Relaxed structures from a DFT study of one H2O molecule in densified amorphous SiO2

They can include metastable forms, forms that only their symmetry keeps from distorting, and reference structures, such as a clean host or a free molecule. Many lattices were held, and may come from another functional. Learned potentials proposed many of the starting structures, and made any amorphous part.

A cell of the film with one added H2O (2 H, 81 O and 40 Si atoms), relaxed in r2SCAN+rVV10:
123
Lattice="11.6575 -0.2439 0.1905 -0.2482 11.7845 -0.1265 0.1936 -0.1264 11.6049" pbc="T T T"
O 1.256 5.708 0.155
Si 7.098 6.264 0.319
O 7.526 7.846 0.279
Si 10.711 9.303 0.307
O 3.042 9.994 0.266
Si 1.736 10.914 0.279
O 4.496 2.83 0.383
O 5.456 9.293 0.728
O 5.66 0.564 0.802
O 3.563 7.533 0.785
O 8.13 5.165 0.901
Si 9.714 4.901 0.99
Si 4.226 6.084 0.974
O 11.425 7.986 1.075
Si 3.939 9.044 1.176
O 10.183 3.361 1.267
O 5.807 6.181 1.319
Si 5.053 1.875 1.556
O 9.847 9.896 1.574
Si 1.584 5.423 1.725
O 1.406 11.214 1.814
O 0.048 1.493 2.025
O 1.011 3.948 2.05
O 3.194 5.326 1.983
O 10.184 5.898 2.177
Si 11.323 2.82 2.303
O 6.238 2.595 2.401
Si 11.187 7.158 2.421
O 3.866 1.527 2.605
O 0.919 6.617 2.619
O 3.748 9.291 2.767
Si 0.757 0.323 2.919
Si 10.029 9.769 3.179
O 10.55 8.24 3.487
O 10.672 3.068 3.735
O 11.098 10.885 3.697
Si 6.507 3.314 3.829
O 5.622 4.659 3.881
O 8.637 10.211 3.9
O 8.091 3.607 4.008
O 4.501 7.105 3.983
O 1.752 0.889 4.058
Si 3.277 1.419 4.123
Si 3.658 8.483 4.165
O 8.971 1.136 4.32
Si 9.334 2.704 4.526
O 2.091 8.175 4.514
Si 4.971 5.8 4.825
Si 8.218 11.5 4.8
O 3.215 2.829 4.895
O 6.604 11.586 4.922
O 4.28 0.476 4.995
O 6.113 2.346 5.072
O 4.339 9.352 5.362
O 0.979 4.067 5.471
O 3.61 5.24 5.524
Si 5.745 0.859 5.593
Si 2.587 3.998 5.803
O 6.173 6.278 5.81
Si 1.233 8.049 5.88
O 9.838 3.084 6.008
O 11.336 7.314 5.997
O 8.87 6.149 6.165
O 8.928 11.325 6.237
Si 11.291 3.571 6.584
O 1.425 9.504 6.593
Si 7.39 6.218 6.867
Si 10.306 6.406 6.896
O 1.948 6.969 6.872
Si 4.78 9.327 6.913
O 6.358 9.626 7.137
O 5.76 0.865 7.217
O 10.999 5.001 7.251
O 2.642 3.736 7.404
O 4.401 7.858 7.51
O 11.615 2.402 7.631
O 7.074 4.952 7.824
O 7.501 7.511 7.805
O 4.144 10.54 7.785
Si 9.061 11.434 7.821
Si 2.985 7.293 8.088
Si 1.381 9.666 8.216
O 9.994 7.069 8.345
Si 7.276 8.997 8.32
O 10.847 -0.021 8.409
Si 5.048 0.141 8.479
O 8.459 0.926 8.508
O 8.552 10.014 8.463
O 1.695 11.133 8.688
O 11.513 9.089 8.784
Si 11.422 1.453 8.902
Si 2.47 4.409 8.856
O 3.174 5.894 8.859
O 2.391 8.576 8.891
O 3.836 1.066 9.008
Si 7.06 4.441 9.347
O 1.189 1.662 9.43
O 0.944 4.57 9.377
O 8.335 3.47 9.514
Si 10.877 7.788 9.476
Si 2.406 0.644 9.627
O 5.769 3.512 9.67
O 6.043 -0.102 9.754
Si 8.741 1.942 9.764
O 0.421 7.057 9.753
O 6.557 8.828 9.768
O 3.165 3.422 9.926
O 10.34 1.977 9.988
H 10.408 10.817 10.077
O 7.071 5.692 10.376
Si 0.441 5.633 10.494
Si 4.538 3.66 10.71
O 10.069 8.331 10.757
O 7.909 1.332 11.017
O 10.169 10.838 11.024
H 9.186 10.834 11.103
Si 6.842 0.118 11.162
O 2.563 0.352 11.206
O 10.576 5.13 11.163
O 4.433 5.189 11.178
O 0.664 10.078 11.202
Si 6.897 9.021 11.344
O 7.503 10.56 11.378

A cell of the film with one added H2O (2 H, 81 O and 40 Si atoms), relaxed in r2SCAN+rVV10:
123
Lattice="11.6575 -0.2439 0.1905 -0.2482 11.7845 -0.1265 0.1936 -0.1264 11.6049" pbc="T T T"
O 1.264 5.845 0.152
O 7.294 7.942 0.193
Si 1.592 10.959 0.16
Si 6.973 6.348 0.294
O 5.064 9.401 0.275
O 4.53 2.805 0.449
Si 10.635 9.146 0.362
O 3.447 7.447 0.711
O 2.493 9.814 0.839
O 5.669 0.556 0.922
O 8.068 5.364 0.925
Si 9.631 5.066 0.995
Si 4.172 6.036 0.968
O 11.443 7.922 1.057
Si 3.799 8.942 1.136
O 9.981 3.513 1.278
O 5.726 6.248 1.347
O 1.743 0.273 1.457
O 9.651 9.768 1.49
Si 5.137 1.909 1.658
Si 1.55 5.436 1.697
O 0.904 3.975 1.888
O 3.148 5.292 1.992
O 11.305 1.399 2.151
O 10.111 5.996 2.232
Si 11.145 2.989 2.276
O 6.401 2.609 2.411
Si 11.191 7.169 2.474
O 0.892 6.592 2.646
H 2.623 11.045 2.588
Si 0.709 0.645 2.655
O 4.074 9.047 2.738
O 4.018 1.653 2.773
Si 10.093 9.842 3.066
O 11.343 10.859 3.228
O 10.631 8.338 3.469
O 2.847 11.192 3.527
H 3.713 10.788 3.7
O 1.586 1.277 3.845
O 10.682 3.327 3.765
Si 6.6 3.317 3.858
O 5.657 4.616 3.865
O 8.844 10.366 3.942
O 8.149 3.697 4.127
O 4.661 6.998 4.131
Si 3.235 1.276 4.173
Si 3.796 8.337 4.173
O 9.095 1.242 4.324
O 2.215 8.025 4.398
Si 9.419 2.81 4.601
Si 8.562 -0.159 4.95
Si 5.044 5.655 4.927
O 6.939 -0.124 4.986
O 6.205 2.391 5.123
O 3.185 2.649 5.089
O 4.357 0.533 5.203
O 4.331 9.35 5.34
Si 5.854 0.911 5.649
O 1.008 4.046 5.607
O 3.664 5.104 5.567
O 11.431 6.965 5.731
Si 1.262 7.846 5.698
Si 2.62 3.889 5.901
O 6.236 6.062 5.948
O 9.949 3.031 6.103
O 8.931 6.053 6.181
O 1.163 9.332 6.338
O 8.924 11.492 6.301
Si 11.357 3.541 6.751
Si 10.393 6.336 6.835
O 2.022 6.904 6.783
Si 4.907 9.289 6.863
O 6.518 9.419 6.908
Si 7.488 6.071 6.954
O 6.036 0.867 7.266
O 11.001 4.967 7.421
O 4.469 7.826 7.45
O 2.672 3.752 7.515
O 11.69 2.425 7.85
O 4.435 10.519 7.806
O 7.267 4.788 7.91
O 7.604 7.368 7.901
Si 1.368 9.725 7.893
O 1.809 11.252 7.941
Si 9.108 11.44 7.891
Si 3.024 7.312 8.002
O 10.207 7.303 8.125
Si 7.37 8.92 8.204
O 10.897 -0.023 8.412
O 8.626 9.947 8.364
Si 5.222 0.18 8.483
O 2.408 8.69 8.622
O 8.521 0.869 8.725
O -0.018 9.553 8.673
O 3.917 1.087 8.817
Si 2.494 4.461 8.939
O 3.163 5.975 8.897
Si 11.49 1.367 9.037
Si 2.511 0.446 9.265
Si 7.134 4.342 9.446
Si 10.952 7.962 9.384
O 1.27 1.426 9.548
O 0.963 4.645 9.454
O 6.517 8.922 9.582
O 5.819 3.425 9.725
O 8.423 3.419 9.749
O 0.425 7.178 9.736
O 6.067 0.04 9.859
Si 8.835 1.879 9.977
O 3.176 3.425 9.978
O 10.444 1.865 10.178
O 7.021 5.665 10.381
Si 0.435 5.758 10.505
O 2.566 11.397 10.492
Si 4.57 3.594 10.745
O 10.051 8.453 10.657
O 7.974 1.321 11.228
O 4.472 5.133 11.191
O 10.569 5.295 11.203
Si 6.705 9.097 11.178
Si 6.866 0.141 11.28
O 0.304 10.343 11.357
O 7.417 10.53 11.417

A cell of the film with one added H2O (2 H, 81 O and 40 Si atoms), relaxed in r2SCAN+rVV10:
123
Lattice="11.6575 -0.2439 0.1905 -0.2482 11.7845 -0.1265 0.1936 -0.1264 11.6049" pbc="T T T"
Si 1.456 10.81 0.098
O 1.272 5.832 0.151
O 7.18 7.995 0.327
O 4.913 9.439 0.259
Si 6.98 6.376 0.396
Si 10.501 9.063 0.357
O 4.682 3.186 0.509
O 5.659 0.843 0.81
O 2.184 9.564 0.775
O 8.098 5.41 1.026
Si 4.177 6.15 1.031
O 3.5 7.568 1.016
O 11.294 7.822 1.034
Si 9.636 5.007 1.099
O 1.648 0.286 1.222
Si 3.675 9.178 1.311
H 4.462 11.597 1.274
O 9.972 3.443 1.39
O 5.745 6.139 1.428
O 9.557 9.688 1.519
Si 5.229 2.205 1.634
Si 1.577 5.446 1.698
O 3.864 11.048 1.841
O 0.897 4.006 1.966
O 3.168 5.247 1.951
O 11.413 1.412 2.399
O 6.527 2.728 2.444
Si 11.166 2.991 2.404
O 10.164 5.886 2.354
Si 11.193 7.122 2.494
Si 0.827 0.513 2.579
O 0.942 6.625 2.625
O 4.063 1.937 2.72
H 4.236 11.016 2.739
O 3.977 9.074 2.93
Si 10.117 9.786 3.054
O 11.413 10.752 3.127
O 10.64 8.292 3.486
O 1.884 0.867 3.756
O 10.656 3.37 3.873
Si 6.612 3.332 3.953
O 5.642 4.605 3.998
O 8.927 10.354 3.975
Si 3.35 1.445 4.098
O 4.546 6.98 4.243
O 9.059 1.24 4.331
O 8.128 3.701 4.349
Si 3.697 8.34 4.303
O 2.111 8.035 4.444
Si 9.415 2.784 4.695
O 4.375 0.357 4.79
O 6.711 11.551 4.794
Si 8.585 -0.186 4.946
Si 5.012 5.669 5.027
O 6.12 2.265 5.064
O 3.164 2.599 5.194
Si 5.802 0.748 5.502
O 4.19 9.287 5.541
O 1.016 4.01 5.668
O 3.677 5.047 5.7
O 11.39 6.849 5.707
Si 1.172 7.808 5.725
Si 2.613 3.865 6.015
O 6.203 6.135 6.017
O 9.973 2.894 6.197
O 8.894 6.05 6.176
O 8.9 11.496 6.315
O 0.961 9.277 6.37
Si 11.362 3.486 6.811
Si 10.358 6.28 6.832
O 1.989 6.886 6.789
Si 7.48 6.136 6.986
Si 4.825 9.222 7.024
O 6.429 9.434 7.005
O 5.813 0.711 7.122
O 10.944 4.909 7.445
O 2.653 3.678 7.617
O 4.438 7.754 7.625
O 0.11 2.628 7.704
O 7.632 7.432 7.924
Si 1.245 9.706 7.9
O 1.719 11.233 7.888
Si 9.078 11.485 7.905
O 7.297 4.861 7.951
O 4.344 10.435 7.987
Si 2.937 7.286 8.051
O 10.2 7.277 8.096
Si 7.334 8.962 8.275
O 8.559 10.025 8.421
O 10.865 -0.019 8.451
Si 5.141 0.137 8.482
O 2.299 8.674 8.607
O 8.517 0.971 8.675
O 3.851 1.039 8.868
O 3.023 5.951 8.94
O 11.55 9.296 8.928
Si 2.419 4.428 9.018
Si 11.503 1.345 9.084
Si 2.457 0.339 9.274
Si 10.88 7.918 9.399
Si 7.157 4.441 9.488
O 0.881 4.573 9.507
O 1.256 1.349 9.63
O 5.784 3.602 9.707
O 6.502 8.925 9.656
O 6.104 0.117 9.79
O 8.41 3.471 9.787
O 0.341 7.122 9.752
Si 8.853 1.94 9.954
O 3.171 3.493 10.102
O 10.452 1.912 10.18
O 2.484 11.158 10.41
O 7.099 5.734 10.457
Si 0.391 5.719 10.551
O 9.92 8.356 10.648
Si 4.581 3.863 10.758
O 4.44 5.418 11.139
Si 6.873 0.218 11.222
O 8.035 1.329 11.205
O 10.554 5.216 11.295
Si 6.577 9.122 11.259
O 0.125 10.287 11.328
O 7.282 10.578 11.497

A cell of the film (80 O and 40 Si atoms), relaxed in r2SCAN+rVV10:
120
Lattice="11.6575 -0.2439 0.1905 -0.2482 11.7845 -0.1265 0.1936 -0.1264 11.6049" pbc="T T T"
Si 1.564 10.882 0.134
O 1.285 5.8 0.168
Si 7.007 6.308 0.335
O 7.254 7.922 0.272
O 4.497 2.845 0.434
Si 10.594 9.104 0.382
O 5.05 9.418 0.371
O 2.414 9.639 0.649
O 5.663 0.601 0.893
O 8.12 5.313 0.928
Si 9.673 4.967 1.021
O 3.531 7.429 0.954
Si 4.216 5.996 1.053
O 11.396 7.869 1.067
Si 3.752 8.987 1.213
O 10.044 3.409 1.303
O 1.791 0.18 1.443
O 5.786 6.106 1.402
O 9.609 9.713 1.515
Si 5.117 1.943 1.622
Si 1.578 5.409 1.721
O 0.922 3.959 1.973
O 3.17 5.201 2.018
O 10.165 5.883 2.265
O 11.46 1.353 2.369
O 6.346 2.678 2.398
Si 11.189 2.932 2.36
Si 11.192 7.107 2.486
Si 0.833 0.464 2.701
O 3.981 1.658 2.729
O 0.93 6.587 2.65
O 3.897 9.287 2.804
Si 10.081 9.767 3.08
O 11.377 10.724 3.227
O 10.581 8.251 3.48
O 10.624 3.325 3.801
O 1.803 0.846 3.94
Si 6.531 3.333 3.872
O 5.626 4.66 3.917
O 8.854 10.334 3.957
O 4.604 7.114 4.078
Si 3.303 1.407 4.181
O 8.08 3.666 4.199
Si 3.727 8.473 4.191
O 9.053 1.219 4.337
O 2.161 8.087 4.433
Si 9.368 2.785 4.631
O 6.916 -0.181 4.95
Si 8.54 -0.197 4.947
Si 5 5.776 4.897
O 4.295 0.426 5.033
O 6.072 2.322 5.051
O 3.153 2.745 5.055
O 4.274 9.376 5.429
O 3.613 5.208 5.526
Si 5.787 0.818 5.566
O 0.973 4.078 5.599
O 11.395 6.945 5.738
Si 1.207 7.865 5.719
Si 2.588 3.992 5.89
O 6.187 6.188 5.929
O 9.917 2.995 6.13
O 8.884 6.075 6.188
O 8.881 11.45 6.305
O 1.051 9.34 6.367
Si 11.325 3.54 6.751
Si 10.352 6.334 6.842
O 1.979 6.928 6.805
Si 7.434 6.133 6.947
Si 4.854 9.291 6.935
O 6.462 9.461 6.99
O 5.909 0.806 7.186
O 10.945 4.955 7.423
O 2.678 3.813 7.492
O 4.437 7.824 7.516
O 11.714 2.421 7.826
O 7.177 4.847 7.892
O 7.589 7.408 7.915
Si 1.295 9.747 7.911
O 4.355 10.502 7.889
O 1.74 11.276 7.927
Si 9.071 11.446 7.894
Si 2.973 7.338 8.03
O 10.193 7.294 8.139
Si 7.328 8.945 8.269
O 10.861 -0.008 8.405
O 8.581 9.977 8.423
Si 5.164 0.176 8.483
O 2.349 8.717 8.628
O 8.483 0.902 8.676
O 3.872 1.097 8.826
Si 2.472 4.487 8.934
O 3.115 6.006 8.928
O 11.587 9.315 8.915
Si 11.468 1.379 9.023
Si 2.464 0.448 9.265
Si 7.105 4.383 9.429
O 0.941 4.643 9.441
Si 10.923 7.945 9.412
O 1.235 1.44 9.56
O 8.388 3.441 9.689
O 5.789 3.474 9.722
O 6.489 8.895 9.654
O 6.062 0.063 9.829
O 0.4 7.165 9.771
Si 8.803 1.905 9.931
O 3.163 3.459 9.967
O 10.409 1.902 10.136
O 7.042 5.678 10.403
Si 0.441 5.737 10.528
O 2.507 11.367 10.464
Si 4.546 3.654 10.744
O 10.003 8.405 10.68
O 7.966 1.331 11.191
O 4.449 5.189 11.211
O 10.591 5.218 11.229
Si 6.856 0.151 11.257
Si 6.673 9.087 11.252
O 0.239 10.324 11.38
O 7.386 10.536 11.431

A cell of the film with one added H2O (2 H, 81 O and 40 Si atoms), relaxed in r2SCAN+rVV10:
123
Lattice="11.7493 -0.0662 -0.1625 -0.0661 11.8733 -0.0341 -0.1629 -0.0379 11.2884" pbc="T T T"
O 8.039 5.289 -0.003
Si 2.103 6.352 0.337
O 0.672 7.147 0.326
O 3.283 7.448 0.376
Si 3.534 9.056 0.44
Si 9.543 5.026 0.571
O 6.757 7.436 0.62
Si 10.423 10.529 0.648
O 0.212 11.038 0.597
O 10.423 8.908 0.823
O 6.102 1.655 0.935
O 2.143 1.205 1.106
Si 11.227 7.545 1.168
O 6.24 10.98 1.184
O 10.177 6.328 1.305
O 9.37 3.808 1.592
O 2.188 5.37 1.647
O 9.948 11.386 1.94
O 3.536 9.499 1.975
Si 5.947 0.449 2.066
Si 6.731 7.468 2.232
O 11.674 1.588 2.418
O 4.436 4.244 2.513
Si 1.532 1.561 2.552
O 5.709 8.63 2.644
O 4.452 0.605 2.673
O 0.279 7.931 2.72
Si 2.846 4.443 2.813
O 6.294 6.037 2.847
O 8.224 7.833 2.752
H 2.247 7.824 2.902
Si 10.419 0.728 2.984
O 2.114 3.021 2.988
Si 8.779 3.328 3.011
O 9.16 1.752 3.126
O 7.158 3.574 3.07
Si 5.859 4.548 3.28
O 6.809 0.301 3.444
Si 4.294 8.964 3.437
O 1.992 0.312 3.465
O 3.049 7.712 3.452
Si 3.539 0.019 3.879
H 3.066 6.838 3.929
O 8.393 10.204 3.932
O 9.588 4.202 4.132
Si 8.614 8.614 4.114
O 2.557 5.309 4.215
O 3.847 10.368 4.191
Si -0.01 8.233 4.29
O 10.895 0.172 4.444
O 10.174 8.339 4.435
Si 7.328 11.231 4.595
O 0.933 9.495 4.709
O 5.358 4.409 4.809
O 4.897 8.221 4.88
O 0.547 6.929 5.049
O 3.617 0.876 5.271
O 0.377 4.391 5.345
O 7.595 8.102 5.271
Si 10.564 3.962 5.406
Si 1.413 5.611 5.374
O 6.288 10.345 5.484
O 8.132 0.289 5.698
O 10.537 2.405 5.711
Si 6.15 8.733 5.75
Si 11.222 0.962 5.835
O 7.506 4.508 6.185
Si 1.542 9.605 6.22
O 1.056 1.244 6.288
Si 5.894 4.412 6.316
Si 2.579 0.685 6.513
O 2.625 8.437 6.499
O 10.031 4.8 6.685
O 2.249 10.971 6.673
O 2.153 5.902 6.785
O 10.359 0.293 7.049
O 5.325 3.13 7.129
O 5.465 5.758 7.061
O 0.214 9.284 7.111
Si 8.739 0.54 7.156
Si 8.553 5.079 7.268
O 5.99 8.322 7.325
O 8.176 2.022 7.494
O 8.424 6.661 7.578
Si 2.568 7.256 7.608
O 3.334 1.406 7.753
Si 5.464 6.985 8.094
Si 4.209 2.695 8.23
O 3.164 3.949 8.351
O 8.917 9.219 8.384
O 8.118 11.578 8.387
O 3.911 7.161 8.463
O 10.732 7.416 8.537
Si 9.149 7.647 8.632
Si 0.162 8.563 8.559
O 8.205 4.32 8.671
O 1.49 7.673 8.736
Si 8.357 2.722 8.931
O 0.473 3.838 9.061
O 9.905 2.438 9.269
Si 8.413 10.374 9.405
Si 2.038 4.027 9.503
O 6.24 6.586 9.454
O 0.037 9.774 9.609
O 4.944 2.451 9.66
O 1.411 0.264 9.997
Si 11.07 3.282 9.955
O 7.436 2.137 10.118
O 8.639 7.36 10.133
O 5.631 0.041 10.168
O 7.095 9.841 10.168
O 2.141 5.396 10.326
O 2.416 2.738 10.412
Si 5.971 1.583 10.567
Si 0.947 10.682 10.58
O 9.403 10.84 10.605
O 10.444 4.561 10.713
Si 7.289 6.644 10.677
O 4.689 9.403 10.875
Si 5.841 10.512 10.921
Si 1.446 1.581 10.953
O 2.216 9.816 10.953
O 0.002 2.293 11.135

A cell of the film with one added H2O (2 H, 81 O and 40 Si atoms), relaxed in r2SCAN+rVV10:
123
Lattice="11.7493 -0.0662 -0.1625 -0.0661 11.8733 -0.0341 -0.1629 -0.0379 11.2884" pbc="T T T"
O 4.603 9.606 -0.067
O 8.033 5.318 -0.034
O 3.206 7.372 0.076
O 4.868 3.009 0.17
Si 2.054 6.255 0.239
O 0.642 7.06 0.358
Si 9.538 4.987 0.515
O 2.129 9.813 0.455
O -0.032 11.229 0.492
O 6.99 7.649 0.615
Si 3.4 8.849 0.692
Si 10.277 10.517 0.67
O 10.488 8.916 0.852
O 2.172 1.309 1.081
O 6.606 1.655 1.084
H 4.812 3.153 1.142
O 10.127 6.307 1.23
Si 11.205 7.503 1.192
O 6.289 10.982 1.302
O 2.291 5.27 1.516
O 9.338 3.797 1.561
O 9.834 11.382 1.976
Si 6.164 0.517 2.134
Si 6.921 7.575 2.216
O 3.545 8.545 2.295
O 11.671 1.538 2.422
Si 1.53 1.589 2.529
O 4.487 4.204 2.545
O 4.611 0.855 2.581
O 6.271 6.155 2.636
O 6.044 8.824 2.746
Si 2.864 4.466 2.801
O 0.134 7.809 2.795
O 8.401 7.766 2.847
Si 10.368 0.73 2.989
O 2.126 3.035 2.983
Si 8.788 3.376 3.012
O 9.146 1.796 3.149
O 7.182 3.717 3.138
O 2.101 0.313 3.346
Si 5.897 4.717 3.26
Si 4.587 9.021 3.439
O 6.857 0.257 3.581
Si 3.681 0.171 3.718
O 4.104 10.514 3.81
O 9.655 4.237 4.099
O 2.552 5.349 4.123
O 8.435 10.141 4.082
Si 8.67 8.553 4.239
Si -0.003 8.176 4.346
O 10.817 0.163 4.452
O 10.207 8.308 4.655
O 0.961 9.445 4.707
Si 7.348 11.163 4.707
O 5.404 4.858 4.778
O 4.827 8.205 4.839
O 3.68 0.962 5.137
O 0.575 6.928 5.167
O 0.429 4.395 5.334
Si 1.486 5.612 5.318
O 7.533 8.003 5.275
Si 10.613 3.989 5.39
O 6.256 10.266 5.53
O 10.573 2.429 5.701
O 8.099 0.22 5.83
Si 11.19 0.956 5.829
Si 6.114 8.66 5.767
O 7.513 4.493 6.149
O 1.049 1.127 6.19
Si 1.629 9.607 6.183
Si 2.613 0.671 6.342
Si 5.894 4.474 6.252
O 2.476 10.939 6.418
O 2.657 8.408 6.519
O 5.179 3.117 6.745
O 10.038 4.827 6.654
O 2.281 5.834 6.714
O 10.341 0.362 7.092
Si 8.719 0.597 7.248
Si 8.551 5.091 7.231
O 0.376 9.522 7.211
O 5.528 5.633 7.283
O 5.885 8.245 7.308
O 8.09 2.07 7.513
O 8.379 6.676 7.524
O 3.291 1.385 7.607
Si 2.568 7.182 7.572
Si 4.232 2.657 7.99
O 3.154 3.888 8.241
Si 5.427 6.948 8.178
O 10.635 7.662 8.315
O 8.56 9.247 8.367
O 3.866 7.108 8.504
Si 9.061 7.73 8.537
Si 0.213 8.606 8.531
O 8.111 11.693 8.516
O 1.389 7.517 8.62
O 8.22 4.374 8.654
O 0.427 3.697 8.941
Si 8.264 2.775 8.959
O 5.133 2.354 9.252
O 9.808 2.397 9.27
Si 1.991 3.939 9.342
Si 8.138 10.392 9.443
O 6.226 6.718 9.553
O 0.237 9.602 9.784
Si 11.04 3.187 9.885
O 1.617 0.056 10.114
O 8.726 7.355 10.07
O 6.695 10.031 10.066
O 7.364 2.306 10.196
O 2.016 5.27 10.23
O 2.435 2.645 10.27
O 5.279 0.27 10.535
Si 5.865 1.825 10.714
O 10.472 4.468 10.698
Si 7.371 6.716 10.681
O 9.118 10.645 10.703
Si 0.948 10.598 10.816
Si 1.483 1.479 10.887
O 0.022 2.152 10.98
H 3.804 2.944 11.022
Si 5.609 10.677 11.078

A cell of the film with one added H2O (2 H, 81 O and 40 Si atoms), relaxed in r2SCAN+rVV10:
123
Lattice="11.7493 -0.0662 -0.1625 -0.0661 11.8733 -0.0341 -0.1629 -0.0379 11.2884" pbc="T T T"
O 8.027 5.273 -0.065
O 4.757 9.467 -0.008
O 3.183 7.377 0.061
Si 2.002 6.285 0.234
O 0.609 7.125 0.345
Si 9.532 4.993 0.517
O 2.27 9.879 0.496
O 0.087 11.17 0.527
Si 10.349 10.56 0.628
O 6.879 7.492 0.668
Si 3.456 8.818 0.718
O 10.407 8.943 0.809
O 6.175 1.759 0.913
O 2.151 1.257 1.115
O 10.108 6.329 1.216
Si 11.162 7.553 1.173
O 6.304 11.099 1.237
O 2.205 5.308 1.512
O 9.344 3.81 1.576
O 9.889 11.432 1.928
Si 6.008 0.592 2.077
Si 6.887 7.527 2.278
O 3.564 8.483 2.319
O 11.675 1.617 2.429
Si 1.536 1.624 2.549
O 4.472 4.31 2.476
O 4.496 0.835 2.606
O 6.034 8.835 2.74
Si 2.866 4.501 2.753
O 8.387 7.774 2.84
O 0.096 7.904 2.768
O 6.289 6.152 2.883
Si 10.403 0.76 2.973
O 2.15 3.063 2.975
Si 8.784 3.374 3.019
O 9.149 1.792 3.14
O 7.167 3.668 3.087
Si 5.857 4.639 3.282
O 2.043 0.364 3.443
O 6.804 0.361 3.487
Si 4.58 9.011 3.463
Si 3.616 0.155 3.781
O 4.04 10.493 3.82
O 8.384 10.194 3.939
O 9.627 4.232 4.122
O 2.549 5.386 4.082
Si 8.669 8.622 4.194
Si -0.011 8.236 4.331
O 10.881 0.189 4.43
O 10.2 8.4 4.631
Si 7.324 11.231 4.587
O 0.937 9.498 4.74
O 5.346 4.491 4.809
O 4.864 8.228 4.873
O 0.56 6.959 5.118
O 3.708 0.95 5.202
O 0.421 4.431 5.307
Si 1.484 5.646 5.27
O 7.577 8.105 5.294
Si 10.619 3.995 5.389
O 6.249 10.344 5.457
O 8.139 0.243 5.708
O 10.602 2.434 5.702
Si 11.236 0.969 5.82
Si 6.15 8.741 5.77
O 7.508 4.518 6.163
Si 1.598 9.623 6.226
O 1.086 1.193 6.26
Si 5.896 4.434 6.309
Si 2.637 0.696 6.413
O 2.64 8.416 6.47
O 2.436 10.968 6.454
O 10.044 4.813 6.668
O 2.305 5.847 6.657
O 10.364 0.317 7.043
O 5.309 3.15 7.109
O 5.502 5.76 7.114
Si 8.742 0.542 7.153
Si 8.564 5.076 7.248
O 5.942 8.346 7.33
O 0.349 9.479 7.256
O 8.167 2.034 7.423
Si 2.58 7.189 7.523
O 8.408 6.654 7.58
O 3.376 1.358 7.701
Si 5.46 6.996 8.121
Si 4.18 2.697 8.19
O 3.083 3.903 8.277
O 10.694 7.567 8.445
O 8.721 9.232 8.365
O 8.07 11.616 8.39
O 3.899 7.19 8.45
O 8.202 4.303 8.643
O 1.422 7.47 8.598
Si 9.117 7.692 8.598
Si 0.25 8.564 8.591
Si 8.301 2.699 8.882
H 3.342 10.794 8.853
O 0.379 3.687 8.964
O 2.916 9.943 9.037
H 3.611 9.266 9.055
O 9.812 2.343 9.289
Si 1.932 3.938 9.411
Si 8.255 10.384 9.406
O 6.22 6.677 9.507
O 4.885 2.482 9.639
Si 11.023 3.159 9.919
O 0.268 9.545 9.856
O 7.346 2.08 10.017
O 1.611 0.091 10.109
O 8.666 7.375 10.117
O 6.883 9.898 10.132
O 1.942 5.308 10.226
O 5.401 0.059 10.279
O 2.361 2.659 10.309
Si 5.893 1.605 10.556
O 9.246 10.788 10.619
O 10.448 4.458 10.698
Si 7.324 6.672 10.687
Si 1.064 10.575 10.8
Si 1.458 1.489 10.931
O -0.024 2.134 11.044
Si 5.724 10.553 11.046
